Relaxed structures from a DFT study of a Si dangling bond (backed by three Si) near the interface of HfSiO4 on Si(001)

They can include metastable forms and reference structures, such as a clean host or a free molecule. Learned potentials proposed many of the starting structures, and made any amorphous part.

A reaction's end (H4Hf19O88Si123), relaxed in r2SCAN:
234
Lattice="10.8885 0 0 0 10.8885 0 -1.2979 0.0441 32.6726" pbc="T T T"
O 1.217 3.936 0.049
O 9.252 1.431 0.13
O 3.601 6.817 0.062
Si 0.263 5.222 0.445
Si 4.835 5.775 0.428
Si 5.64 10.248 0.441
Si 8.113 2.504 0.625
Si 7.444 8.65 0.608
Si 10.356 0.35 0.683
Si 2.291 2.882 0.732
Si 2.56 7.925 0.718
Si 9.342 4.181 1.722
Si 6.494 1.238 1.757
Si 6.465 6.873 1.78
Si 3.855 9.529 1.843
Si 3.857 4.146 1.888
Si 9.2 9.566 1.868
Si 1.053 1.413 2.033
Si 1.116 6.722 2.05
Si 5.202 2.683 3.138
Si 7.902 5.488 3.075
Si 10.57 8.169 3.208
Si 2.479 10.884 3.217
Si 7.869 0.021 3.267
Si 10.593 2.845 3.278
Si 5.138 8.149 3.267
Si 2.519 5.422 3.371
Si 6.578 4.082 4.482
Si 3.82 1.381 4.563
Si 9.239 1.419 4.586
Si 9.205 6.814 4.553
Si 1.094 9.52 4.553
Si 6.514 9.528 4.608
Si 1.095 4.097 4.673
Si 3.838 6.82 4.679
Si 5.159 0.019 5.945
Si 10.627 0.026 5.901
Si 7.892 2.762 5.937
Si 5.234 5.423 5.924
Si 10.59 5.484 5.946
Si 2.458 2.705 5.969
Si 2.437 8.188 5.965
Si 7.877 8.163 5.951
Si 1.09 1.346 7.32
Si 6.534 1.387 7.286
Si 3.841 4.089 7.281
Si 9.255 4.105 7.316
Si 1.068 6.832 7.305
Si 6.547 6.79 7.332
Si 3.804 9.546 7.321
Si 9.265 9.547 7.265
Si 2.461 5.461 8.618
Si 7.898 10.897 8.625
Si -0.272 2.728 8.666
Si 5.189 2.743 8.651
Si 7.909 5.446 8.704
Si -0.279 8.197 8.651
Si 5.168 8.168 8.671
Si 2.445 10.886 8.693
Si 3.844 1.377 9.997
Si 9.229 1.361 10.013
Si 1.124 4.103 9.991
Si 3.788 6.807 10.025
Si 9.273 6.838 10.029
Si 1.075 9.517 10.043
Si 6.557 9.536 10.014
Si 6.53 4.082 10.053
Si 2.507 2.752 11.335
Si -0.229 5.472 11.347
Si 5.205 0.03 11.36
Si 7.869 2.69 11.41
Si 5.159 5.462 11.388
Si 2.435 8.157 11.41
Si 7.9 8.173 11.401
Si -0.307 10.882 11.365
Si 1.11 1.384 12.606
Si 9.266 4.114 12.648
Si 3.835 9.563 12.688
Si 6.51 1.335 12.836
Si 3.861 4.064 12.77
Si 1.095 6.785 12.802
Si 6.512 6.817 12.758
Si 9.242 9.538 12.785
Si -0.221 2.754 13.917
Si 2.469 0.068 13.971
Si 7.863 5.38 14.041
Si 2.49 5.397 14.136
Si -0.331 8.123 14.139
Si 5.186 8.274 14.116
Si 5.194 2.744 14.229
Si 7.855 10.833 14.206
Si 9.307 1.452 15.275
Si 4.184 6.545 15.313
Si 1.104 9.604 15.301
Si 1.069 4.027 15.418
Si 9.07 6.811 15.439
Si 3.69 1.397 15.49
Si 6.603 4.098 15.591
Si 6.535 9.46 15.7
H 3.109 7.383 16.418
Si -0.147 0.2 16.576
Si -0.483 5.315 16.576
Si 8.364 2.973 16.786
Si 4.908 10.791 16.796
Si 2.017 2.43 16.881
Si 5.576 5.737 16.933
Si 7.25 7.453 16.887
Si 2.547 8.744 16.906
O 9.395 4.196 17.239
O 0.912 1.244 17.339
O 3.826 9.652 17.451
H 10.003 10.312 17.602
O 0.331 6.215 17.668
O 5.338 0.794 18.114
O 8.236 2.045 18.101
O 2.349 2.961 18.375
O 1.891 8.451 18.354
O 7.634 7.539 18.491
Hf 0.525 7.17 19.334
O 3.121 0.634 19.623
Si 4.759 0.997 19.604
O 9.879 8.586 19.795
O -0.311 0.442 19.869
Hf 8.828 1.724 19.963
Hf 1.499 2.113 19.999
O 9.783 5.892 20.009
O 4.107 7.774 20.007
Hf 3.12 9.454 20.038
O 5.057 2.451 20.221
O -0.137 3.269 20.156
O 4.337 5.065 20.233
O 7.487 0.4 20.311
O 1.949 6.259 20.255
Hf 8.205 7.307 20.354
O 8.298 3.639 20.454
O 1.22 9.167 20.546
O 5.169 10.558 20.507
Si -0.267 9.842 20.573
Si 9.685 4.393 20.726
Si 3.516 6.399 20.676
Si 4.231 3.642 20.997
O 2.687 3.194 21.093
O 7.563 8.996 21.274
Si 6.599 10.377 21.452
O 7.022 6.238 21.662
O 1.37 0.962 21.923
O 9.312 1.692 22.127
O 3.165 9.798 22.129
O -0.723 9.947 22.117
O 9.936 4.743 22.298
O 3.61 6.641 22.256
O 9.277 7.374 22.348
O 4.889 3.905 22.492
O 5.716 9.248 22.626
O 6.898 0.574 22.668
Si 2.647 0.337 22.776
O 3.821 1.39 22.938
Si 7.997 1.68 23.136
Si 9.645 6.05 23.224
Hf 7.335 8.013 23.201
Hf -0.21 0.424 23.349
Hf 6.538 5.056 23.324
O 7.294 3.113 23.387
Hf 4.128 8.193 23.36
O 5.721 6.967 23.915
O 2.072 8.005 24.038
O 8.235 5.914 24.058
O 1.832 0.053 24.157
Hf 4.593 2.704 24.208
O 0.032 6.196 24.182
O 8.88 1.013 24.372
O 7.825 9.145 24.672
Si 1.329 6.827 24.89
O 5.668 1.302 25.026
O -0.252 10.032 24.975
O 5.617 4.407 25.174
O 2.432 5.673 25.211
O 3.96 9.231 25.185
O 3.019 3.127 25.328
Hf 1.733 9.438 25.749
Hf 8.844 10.326 25.811
Si 2.526 4.398 26.207
O 0.948 7.681 26.214
Si 5.9 1.106 26.591
Si 4.523 9.279 26.708
O 7.436 0.689 26.932
O 1.065 4.278 26.93
O -1.062 1.179 26.959
O 5.651 8.175 27.072
O 5.055 10.739 27.103
Hf 5.708 4.437 27.217
O 5.614 2.508 27.303
O 1.19 10.617 27.251
O 3.583 4.624 27.447
O 8.97 9.176 27.415
O 3.154 9.103 27.537
O 7.626 4.725 27.735
Si 0.199 0.78 27.833
O 1.13 2.02 28.395
O 5.186 6.152 28.647
Si 5.798 7.659 28.63
Hf 8.4 1.104 28.69
Hf 0.598 4.1 28.777
O 9.567 3.214 28.889
Si 8.468 8.896 28.916
Si 8.646 4.608 28.986
O 7.381 7.682 29.009
O 3.545 0.856 29.058
O -0.922 5.619 29.053
O -0.599 0.316 29.2
O 5.25 3.817 29.544
O 7.834 10.272 29.478
Si 2.314 1.701 29.573
O 1.62 5.721 29.635
O 4.904 8.576 29.594
Hf 3.677 5.052 29.696
Hf 3.345 9.789 29.671
O 7.167 2.084 29.79
O -1.086 8.514 29.825
O 2.407 3.314 29.891
O 1.618 8.771 29.93
O 7.723 4.563 30.329
Si 6.546 3.413 30.432
Hf 0.181 7.021 30.395
O 1.586 0.663 30.597
Hf 0.198 10.1 30.741
O 3.985 5.389 31.583
O 3.855 10.272 31.564
O -0.944 6.098 31.715
H 6.569 8.291 31.911
O 6.114 3.202 31.966
O -1.036 10.793 32.043
O 0.404 8.425 32.06
H 1.695 2.219 32.315

A reaction's end (H4Hf19O88Si123), relaxed in HSE06:
234
Lattice="10.8885 0 0 0 10.8885 0 -1.2979 0.0441 32.6726" pbc="T T T"
O 1.196 3.94 0.1
O 3.597 6.82 0.1
O 9.252 1.429 0.165
Si 4.826 5.774 0.448
Si 0.248 5.229 0.475
Si 5.625 10.249 0.463
Si 8.11 2.501 0.64
Si 7.427 8.659 0.649
Si 10.352 0.347 0.71
Si 2.551 7.928 0.736
Si 2.275 2.889 0.769
Si 9.327 4.185 1.745
Si 6.484 1.242 1.774
Si 6.45 6.875 1.807
Si 3.845 4.155 1.917
Si 3.843 9.531 1.868
Si 9.186 9.576 1.903
Si 1.041 1.415 2.063
Si 1.103 6.733 2.073
Si 7.888 5.493 3.098
Si 5.193 2.689 3.158
Si 10.557 8.177 3.235
Si 2.469 10.887 3.242
Si 7.853 0.033 3.291
Si 10.578 2.851 3.301
Si 5.124 8.152 3.29
Si 2.506 5.434 3.394
Si 6.564 4.089 4.503
Si 3.809 1.389 4.583
Si 9.223 1.43 4.61
Si 9.19 6.82 4.573
Si 1.081 9.528 4.578
Si 6.499 9.536 4.627
Si 1.08 4.106 4.691
Si 3.822 6.831 4.706
Si 10.613 0.037 5.92
Si 5.218 5.431 5.944
Si 5.145 0.027 5.963
Si 2.444 2.713 5.984
Si 7.877 2.774 5.959
Si 10.576 5.493 5.964
Si 2.423 8.201 5.992
Si 7.862 8.172 5.968
Si 1.074 1.359 7.337
Si 6.517 1.396 7.302
Si 3.822 4.097 7.299
Si 9.239 4.118 7.336
Si 1.052 6.84 7.322
Si 6.53 6.802 7.347
Si 3.788 9.564 7.344
Si 9.251 9.556 7.28
Si 7.883 0.019 8.636
Si 2.443 5.468 8.635
Si 2.43 0.02 8.715
Si -0.286 2.742 8.681
Si 5.171 2.751 8.665
Si 7.891 5.46 8.718
Si -0.293 8.208 8.665
Si 5.152 8.18 8.686
Si 3.823 1.403 10.026
Si 9.215 1.373 10.019
Si 1.106 4.114 10.012
Si 3.77 6.818 10.035
Si 9.253 6.854 10.04
Si 6.542 9.55 10.024
Si 6.509 4.094 10.061
Si 1.062 9.529 10.054
Si 5.184 0.038 11.37
Si 7.848 2.701 11.409
Si 2.493 2.784 11.376
Si -0.252 5.489 11.356
Si 5.139 5.473 11.396
Si 2.42 8.167 11.421
Si 7.886 8.192 11.411
Si -0.32 10.897 11.369
Si 1.103 1.382 12.618
Si 9.247 4.118 12.646
Si 3.833 9.559 12.703
Si 6.485 1.355 12.833
Si 3.83 4.124 12.816
Si 1.069 6.803 12.809
Si 6.494 6.833 12.752
Si 9.229 9.56 12.789
Si -0.232 2.76 13.911
Si 2.445 0.045 13.986
Si 7.854 5.403 14.024
Si -0.322 8.172 14.143
Si 5.17 8.249 14.124
Si 5.154 2.748 14.224
Si 2.47 5.478 14.189
Si 7.842 10.862 14.195
Si 9.309 1.451 15.27
Si 1.054 4.04 15.399
Si 9.085 6.825 15.412
Si 1.153 9.561 15.371
Si 3.669 1.384 15.489
Si 3.86 6.878 15.529
Si 6.608 4.077 15.556
Si 6.518 9.493 15.673
Si -0.132 0.19 16.564
Si -0.5 5.306 16.561
Si 5.628 5.88 16.688
Si 8.36 2.968 16.778
Si 2.737 8.533 16.803
Si 4.893 10.793 16.812
Si 2.005 2.44 16.863
Si 7.326 7.545 16.874
O 9.362 4.204 17.214
O 0.9 1.263 17.315
O 3.841 9.648 17.506
H 9.988 10.336 17.591
O 0.307 6.184 17.659
O 5.348 0.815 18.103
O 8.212 2.058 18.091
H 5.245 5.518 18.074
O 2.071 8.213 18.262
O 2.35 2.967 18.351
O 7.639 7.537 18.484
Hf 0.585 7.169 19.291
O 3.153 0.652 19.618
Si 4.783 1.005 19.601
O -0.323 0.453 19.825
O 9.917 8.564 19.764
Hf 8.832 1.73 19.95
Hf 3.195 9.424 19.882
Hf 1.523 2.112 19.985
O 9.814 5.89 20.005
O 4.149 7.74 20.063
O 5.087 2.455 20.218
O -0.116 3.265 20.152
O 7.499 0.401 20.301
O 4.341 5.058 20.25
O 1.951 6.259 20.301
O 1.27 9.224 20.319
O 8.329 3.645 20.444
Hf 8.243 7.296 20.354
Si -0.229 9.847 20.494
O 5.198 10.546 20.469
Si 9.716 4.395 20.719
Si 3.517 6.383 20.719
Si 4.249 3.63 21.002
O 2.71 3.185 21.084
O 7.59 8.992 21.262
Si 6.619 10.369 21.437
O 7.055 6.235 21.657
O 1.384 0.957 21.882
O 3.167 9.77 22.047
O 9.328 1.658 22.102
O -0.617 9.908 22.054
O 9.958 4.741 22.291
O 3.617 6.603 22.295
O 9.29 7.367 22.34
O 4.907 3.883 22.495
O 5.736 9.251 22.604
Si 2.659 0.301 22.71
O 6.916 0.569 22.653
O 3.818 1.361 22.93
Si 8.019 1.67 23.119
Si 9.659 6.045 23.214
Hf 7.345 8.009 23.187
Hf -0.189 0.395 23.306
Hf 6.56 5.042 23.324
Hf 4.132 8.202 23.33
O 7.341 3.111 23.364
O 5.737 6.968 23.886
O 8.252 5.907 24.049
O 2.087 7.992 24.032
O 1.838 10.899 24.09
Hf 4.563 2.692 24.199
O 0.044 6.194 24.171
O 8.906 0.996 24.347
O 7.853 9.132 24.66
Si 1.336 6.823 24.884
O -0.241 10.032 24.95
O 5.665 1.321 25.021
O 5.625 4.387 25.163
O 2.426 5.668 25.226
O 3.962 9.216 25.177
O 3.007 3.128 25.331
Hf 1.733 9.439 25.721
Hf 8.856 10.321 25.797
Si 2.523 4.394 26.216
O 0.948 7.688 26.193
Si 5.905 1.105 26.579
Si 4.512 9.282 26.703
O 7.436 0.675 26.918
O 1.072 4.27 26.946
O -1.069 1.176 26.965
O 5.631 8.176 27.078
O 5.048 10.745 27.081
Hf 5.71 4.429 27.211
O 1.192 10.645 27.204
O 5.634 2.503 27.305
O 3.59 4.613 27.448
O 8.975 9.182 27.414
O 3.146 9.12 27.535
O 7.625 4.722 27.741
Si 0.199 0.776 27.828
O 1.119 2.012 28.411
O 5.18 6.146 28.648
Si 5.785 7.656 28.63
Hf 8.4 1.096 28.679
Hf 0.592 4.093 28.788
O 9.562 3.209 28.886
Si 8.466 8.895 28.91
Si 8.642 4.596 28.989
O 7.369 7.692 28.999
O 3.524 0.843 29.083
O -0.927 5.603 29.072
O -0.595 0.299 29.191
O 7.84 10.269 29.475
Si 2.296 1.692 29.591
O 5.253 3.815 29.56
O 4.889 8.562 29.599
Hf 3.677 5.04 29.712
O 1.61 5.712 29.653
Hf 3.34 9.78 29.689
O 7.173 2.079 29.786
O -1.097 8.504 29.83
O 2.399 3.306 29.895
O 1.603 8.783 29.938
O 7.723 4.55 30.332
Si 6.552 3.399 30.436
Hf 0.166 7.012 30.41
O 1.564 0.669 30.621
Hf 0.181 10.098 30.753
O 3.963 5.386 31.602
O 3.845 10.261 31.587
O -0.946 6.095 31.742
O 6.127 3.188 31.971
H 6.557 8.301 31.955
O 0.408 8.419 32.067
O -1.042 10.781 32.074
H 1.671 2.234 32.343

A reaction's end (H4Hf19O88Si123), relaxed in HSE06:
234
Lattice="10.8885 0 0 0 10.8885 0 -1.2979 0.0441 32.6726" pbc="T T T"
O 1.185 3.946 0.096
O 3.589 6.824 0.093
O 9.245 1.437 0.162
Si 4.82 5.78 0.444
Si 0.24 5.238 0.47
Si 5.619 10.257 0.461
Si 8.103 2.509 0.638
Si 7.42 8.668 0.646
Si 10.346 0.355 0.706
Si 2.547 7.932 0.737
Si 2.265 2.897 0.764
Si 9.317 4.197 1.738
Si 6.473 1.253 1.768
Si 6.44 6.886 1.802
Si 3.833 4.165 1.91
Si 3.835 9.541 1.863
Si 9.177 9.586 1.898
Si 1.031 1.426 2.06
Si 1.093 6.742 2.07
Si 7.878 5.504 3.09
Si 2.458 0.01 3.235
Si 5.181 2.699 3.15
Si 10.546 8.188 3.228
Si 7.842 0.044 3.285
Si 10.567 2.864 3.294
Si 5.114 8.164 3.285
Si 2.495 5.443 3.389
Si 6.548 4.104 4.492
Si 3.795 1.403 4.575
Si 9.208 1.446 4.601
Si 9.176 6.834 4.566
Si 1.067 9.542 4.569
Si 6.485 9.55 4.621
Si 1.066 4.12 4.686
Si 3.807 6.847 4.697
Si 10.597 0.052 5.909
Si 7.859 2.79 5.946
Si 5.204 5.448 5.933
Si 5.13 0.042 5.956
Si 2.429 2.728 5.977
Si 10.56 5.508 5.956
Si 2.407 8.216 5.982
Si 7.848 8.186 5.96
Si 1.055 1.376 7.326
Si 6.5 1.415 7.291
Si 3.807 4.117 7.286
Si 9.215 4.137 7.322
Si 6.511 6.821 7.338
Si 1.035 6.859 7.313
Si 3.768 9.582 7.334
Si 9.235 9.573 7.269
Si 7.865 0.037 8.623
Si 2.428 5.489 8.622
Si 2.408 0.036 8.704
Si -0.313 2.759 8.663
Si 5.154 2.772 8.651
Si 7.871 5.48 8.708
Si -0.311 8.227 8.655
Si 5.13 8.201 8.676
Si 3.801 1.426 10.005
Si 9.193 1.39 10.007
Si 1.075 4.138 9.984
Si 3.748 6.843 10.027
Si 9.231 6.877 10.029
Si 1.041 9.547 10.048
Si 6.517 9.576 10.011
Si 6.486 4.117 10.05
Si 2.454 2.804 11.337
Si -0.265 5.516 11.339
Si -0.346 0.025 11.361
Si 5.157 0.066 11.354
Si 7.826 2.72 11.394
Si 5.117 5.497 11.386
Si 2.399 8.192 11.419
Si 7.858 8.216 11.395
Si 1.091 1.395 12.598
Si 9.24 4.13 12.616
Si 6.464 6.866 12.743
Si 3.819 9.584 12.695
Si 6.454 1.387 12.818
Si 3.761 4.16 12.773
Si 1.041 6.83 12.807
Si 9.194 9.582 12.78
Si -0.226 2.794 13.883
Si 2.426 0.06 13.976
Si 7.876 5.447 13.986
Si -0.362 8.19 14.14
Si 5.138 8.264 14.128
Si 5.066 2.771 14.169
Si 2.455 5.523 14.193
Si 7.775 10.863 14.185
Si 9.321 1.425 15.182
Si 1.045 4.065 15.392
Si 6.279 4.418 15.354
Si 9.035 6.861 15.427
Si 1.14 9.564 15.356
Si 3.641 1.4 15.491
Si 3.887 6.874 15.55
Si 6.493 9.476 15.688
H 7.09 3.33 16.384
Si -0.149 0.185 16.536
Si -0.522 5.337 16.528
Si 8.552 2.841 16.83
Si 2.724 8.531 16.787
Si 4.88 10.8 16.806
Si 1.977 2.452 16.86
Si 7.219 7.478 16.894
Si 5.455 5.848 16.967
O 9.311 4.229 17.169
O 0.855 1.284 17.275
O 3.816 9.665 17.5
O 0.285 6.18 17.65
H 9.949 10.359 17.565
O 5.354 0.813 18.101
O 8.4 1.95 18.122
O 2.055 8.224 18.254
O 2.325 2.948 18.357
O 7.655 7.537 18.483
Hf 0.601 7.147 19.288
O 3.169 0.646 19.632
Si 4.801 0.995 19.606
O 9.941 8.544 19.782
O -0.27 0.42 19.858
Hf 3.205 9.412 19.869
Hf 8.896 1.684 20.032
Hf 1.556 2.108 20.021
O 9.826 5.867 20.01
O 4.166 7.737 20.042
O 5.114 2.442 20.224
O -0.091 3.247 20.188
O 7.531 0.381 20.326
O 4.386 5.051 20.25
O 1.984 6.226 20.263
Hf 8.254 7.284 20.345
O 1.298 9.173 20.358
O 8.355 3.608 20.451
Si -0.193 9.811 20.526
O 5.222 10.537 20.469
Si 9.729 4.38 20.733
Si 3.545 6.371 20.694
Si 4.289 3.628 21.003
O 2.748 3.185 21.098
O 7.606 8.973 21.267
Si 6.634 10.351 21.45
O 7.08 6.215 21.663
O 1.406 0.95 21.913
O 9.357 1.642 22.148
O 3.191 9.762 22.055
O -0.591 9.89 22.082
O 9.963 4.728 22.305
O 3.626 6.607 22.271
O 9.308 7.356 22.347
O 4.939 3.872 22.501
O 5.754 9.239 22.608
Si 2.684 0.285 22.729
O 6.939 0.55 22.669
O 3.841 1.348 22.944
Si 8.034 1.648 23.155
Si 9.674 6.037 23.223
Hf 7.363 7.99 23.187
Hf -0.162 0.373 23.34
Hf 6.582 5.031 23.332
Hf 4.143 8.189 23.326
O 7.363 3.093 23.387
O 5.748 6.949 23.88
O 2.104 7.979 24.041
O 8.268 5.902 24.062
O 1.864 10.878 24.111
Hf 4.585 2.684 24.206
O 0.06 6.181 24.177
O 8.922 0.971 24.375
O 7.871 9.109 24.666
Si 1.355 6.806 24.889
O 5.69 1.313 25.026
O -0.221 10.009 24.974
O 5.64 4.378 25.171
O 2.445 5.649 25.221
O 3.983 9.199 25.181
O 3.026 3.11 25.337
Hf 1.755 9.418 25.741
Hf 8.868 10.291 25.813
Si 2.537 4.378 26.217
O 0.973 7.664 26.206
Si 5.922 1.095 26.585
Si 4.531 9.274 26.705
O 7.448 0.651 26.927
O 1.085 4.259 26.944
O -1.058 1.159 26.971
O 5.655 8.176 27.09
O 5.052 10.742 27.083
Hf 5.722 4.421 27.218
O 1.203 10.624 27.225
O 5.659 2.493 27.311
O 8.982 9.154 27.428
O 3.601 4.602 27.451
O 3.163 9.106 27.534
O 7.635 4.723 27.744
Si 0.209 0.763 27.835
O 1.127 2.005 28.412
Si 5.794 7.651 28.641
Hf 8.41 1.09 28.685
O 5.183 6.144 28.65
Hf 0.601 4.089 28.785
O 9.571 3.206 28.885
Si 8.472 8.885 28.925
Si 8.652 4.595 28.991
O 7.374 7.684 29.024
O 3.529 0.838 29.084
O -0.916 5.6 29.073
O -0.589 0.295 29.199
O 7.848 10.264 29.481
Si 2.303 1.688 29.593
O 5.263 3.814 29.554
O 1.619 5.707 29.649
O 4.894 8.558 29.605
Hf 3.682 5.037 29.71
Hf 3.344 9.776 29.689
O 7.183 2.074 29.791
O -1.089 8.502 29.843
O 2.406 3.301 29.895
O 1.608 8.78 29.942
O 7.733 4.546 30.333
Si 6.559 3.397 30.434
Hf 0.177 7.012 30.412
O 1.57 0.669 30.625
Hf 0.186 10.099 30.762
O 3.963 5.388 31.601
O 3.845 10.263 31.584
O -0.947 6.103 31.738
O 6.123 3.193 31.967
H 6.549 8.312 31.951
O 0.405 8.424 32.07
O -1.043 10.79 32.074
H 1.662 2.241 32.338
